Relaxed structures: Nb2Cr

One point defect at a time was put into Nb2Cr: Cr vacancy; Nb-on-Cr antisite; H interstitial. The perfect cell has 27 atoms. Its lattice was held, and the atoms relaxed.

Nb2Cr (I4/mmm), relaxed in r2SCAN:
{"group": "I4/mmm", "cell": {"a": 3.124, "c": 9.734}, "sites": [["Cr", "2a", 0, 0, 0], ["Nb", "4e", 0, 0, 0.3448]]}

Nb2Cr (I4/mmm), relaxed in PBEsol:
{"group": "I4/mmm", "cell": {"a": 3.105, "c": 9.596}, "sites": [["Cr", "2a", 0, 0, 0], ["Nb", "4e", 0, 0, 0.3434]]}

Nb2Cr (I4/mmm), relaxed in r2SCAN+rVV10:
{"group": "I4/mmm", "cell": {"a": 3.116, "c": 9.704}, "sites": [["Cr", "2a", 0, 0, 0], ["Nb", "4e", 0, 0, 0.3446]]}

A neutral Cr vacancy in Nb2Cr (I4/mmm), 27-atom cell, relaxed in r2SCAN:
{"group": "I4/mmm", "cell": {"a": 9.371, "c": 9.734}, "sites": [["Cr", "8h", 0.1688, 0.1688, 0.5], ["Cr", "8i", 0, 0.3347, 0], ["Nb", "4e", 0, 0, 0.3497], ["Nb", "16m", 0.1635, 0.1635, 0.1508], ["Nb", "16n", 0, 0.331, 0.3428]]}

A neutral Cr vacancy in Nb2Cr (I4/mmm), 27-atom cell, relaxed in PBEsol:
{"group": "I4/mmm", "cell": {"a": 9.314, "c": 9.596}, "sites": [["Cr", "8h", 0.1689, 0.1689, 0.5], ["Cr", "8i", 0, 0.3355, 0], ["Nb", "4e", 0, 0, 0.3481], ["Nb", "16m", 0.1636, 0.1636, 0.1521], ["Nb", "16n", 0, 0.3311, 0.3414]]}

A neutral Cr vacancy in Nb2Cr (I4/mmm), 27-atom cell, relaxed in r2SCAN+rVV10:
{"group": "I4/mmm", "cell": {"a": 9.349, "c": 9.704}, "sites": [["Cr", "8h", 0.1689, 0.1689, 0.5], ["Cr", "8i", 0, 0.3349, 0], ["Nb", "4e", 0, 0, 0.3496], ["Nb", "16m", 0.1634, 0.1634, 0.1509], ["Nb", "16n", 0, 0.331, 0.3426]]}

A neutral Nb-on-Cr antisite in Nb2Cr (I4/mmm), 27-atom cell, relaxed in r2SCAN:
{"group": "I4/mmm", "cell": {"a": 9.371, "c": 9.734}, "sites": [["Cr", "8h", 0.1664, 0.1664, 0.5], ["Cr", "8i", 0, 0.3366, 0], ["Nb", "2a", 0, 0, 0], ["Nb", "4e", 0, 0, 0.3457], ["Nb", "16m", 0.17, 0.17, 0.1585], ["Nb", "16n", 0, 0.334, 0.3454]]}

A neutral Nb-on-Cr antisite in Nb2Cr (I4/mmm), 27-atom cell, relaxed in PBEsol:
{"group": "I4/mmm", "cell": {"a": 9.314, "c": 9.596}, "sites": [["Cr", "8h", 0.1664, 0.1664, 0.5], ["Cr", "8i", 0, 0.3367, 0], ["Nb", "2a", 0, 0, 0], ["Nb", "4e", 0, 0, 0.3447], ["Nb", "16m", 0.1697, 0.1697, 0.1595], ["Nb", "16n", 0, 0.3339, 0.3439]]}

A neutral Nb-on-Cr antisite in Nb2Cr (I4/mmm), 27-atom cell, relaxed in r2SCAN+rVV10:
{"group": "I4/mmm", "cell": {"a": 9.349, "c": 9.704}, "sites": [["Cr", "8h", 0.1664, 0.1664, 0.5], ["Cr", "8i", 0, 0.3366, 0], ["Nb", "2a", 0, 0, 0], ["Nb", "4e", 0, 0, 0.3456], ["Nb", "16m", 0.17, 0.17, 0.1585], ["Nb", "16n", 0, 0.334, 0.3452]]}

A neutral H interstitial in Nb2Cr (I4/mmm), 27-atom cell, relaxed in r2SCAN:
28
Lattice="-4.6856 4.6856 4.8672 -4.6856 -4.6856 4.8672 4.6856 -4.6856 4.8672" pbc="T T T"
Nb -3.111 -3.098 3.298
Nb 0 -3.115 3.292
Nb -3.127 0.01 3.295
Cr -1.564 -1.552 4.783
Cr -4.686 -4.656 4.904
Nb -3.121 -3.108 6.326
Nb 0 -3.119 6.307
Nb -3.126 0.011 6.313
Nb -4.686 -4.676 8.129
H 0 -0.325 8.108
Nb -1.575 -7.783 8.165
Nb -1.559 -4.675 8.162
Nb -7.786 -1.572 8.163
Nb -1.585 -1.572 8.163
Nb -4.686 -1.546 8.162
Cr -3.122 -6.238 9.65
Cr 0 -6.236 9.675
Cr -6.245 -3.113 9.654
Cr -3.126 -3.113 9.654
Cr 0 -3.115 9.681
Cr -6.246 0.012 9.676
Cr -3.125 0.012 9.676
Nb -4.686 -4.652 11.106
Nb -1.565 -7.793 11.193
Nb -1.559 -4.675 11.18
Nb -7.805 -1.553 11.193
Nb -1.566 -1.553 11.193
Nb -4.686 -1.548 11.18

A neutral H interstitial in Nb2Cr (I4/mmm), 27-atom cell, relaxed in PBEsol:
28
Lattice="-4.6568 4.6568 4.7981 -4.6568 -4.6568 4.7981 4.6568 -4.6568 4.7981" pbc="T T T"
Nb -3.095 -3.079 3.235
Nb 0 -3.094 3.23
Nb -3.108 0.012 3.233
Cr -1.554 -1.541 4.716
Cr -4.657 -4.615 4.835
Nb -3.102 -3.087 6.248
Nb 0 -3.095 6.232
Nb -3.105 0.013 6.237
Nb -1.562 -7.736 8.033
Nb -4.657 -4.646 8.001
Nb -1.549 -4.645 8.031
Nb -7.733 -1.563 8.033
Nb -1.58 -1.563 8.033
Nb -4.657 -1.535 8.031
H 0 -0.374 8
Cr -3.103 -6.198 9.514
Cr 0 -6.195 9.537
Cr -6.207 -3.092 9.519
Cr -3.106 -3.092 9.519
Cr 0 -3.095 9.545
Cr -6.207 0.014 9.539
Cr -3.107 0.014 9.539
Nb -1.555 -7.744 11.046
Nb -4.657 -4.621 10.958
Nb -1.551 -4.644 11.035
Nb -7.757 -1.542 11.047
Nb -4.657 -1.538 11.036
Nb -1.557 -1.542 11.047

A neutral H interstitial in Nb2Cr (I4/mmm), 27-atom cell, relaxed in r2SCAN+rVV10:
28
Lattice="-4.6747 4.6747 4.852 -4.6747 -4.6747 4.852 4.6747 -4.6747 4.852" pbc="T T T"
Nb -3.105 -3.092 3.286
Nb 0 -3.108 3.28
Nb -3.12 0.01 3.283
Cr -1.56 -1.549 4.768
Cr -4.675 -4.646 4.891
Nb -3.113 -3.1 6.308
Nb 0 -3.112 6.289
Nb -3.119 0.01 6.294
Nb -1.57 -7.767 8.138
Nb -4.675 -4.665 8.102
Nb -1.555 -4.665 8.135
Nb -7.769 -1.568 8.136
Nb -1.581 -1.568 8.136
Nb -4.675 -1.543 8.135
H 0 -0.313 8.083
Cr -3.115 -6.224 9.62
Cr 0 -6.222 9.645
Cr -6.231 -3.106 9.624
Cr -3.118 -3.106 9.624
Cr -6.232 0.012 9.646
Cr -3.117 0.012 9.646
Cr 0 -3.108 9.651
Nb -1.556 -4.664 11.146
Nb -4.675 -4.642 11.07
Nb -4.675 -1.545 11.147
Nb -1.561 -7.775 11.16
Nb -7.786 -1.55 11.16
Nb -1.563 -1.55 11.16
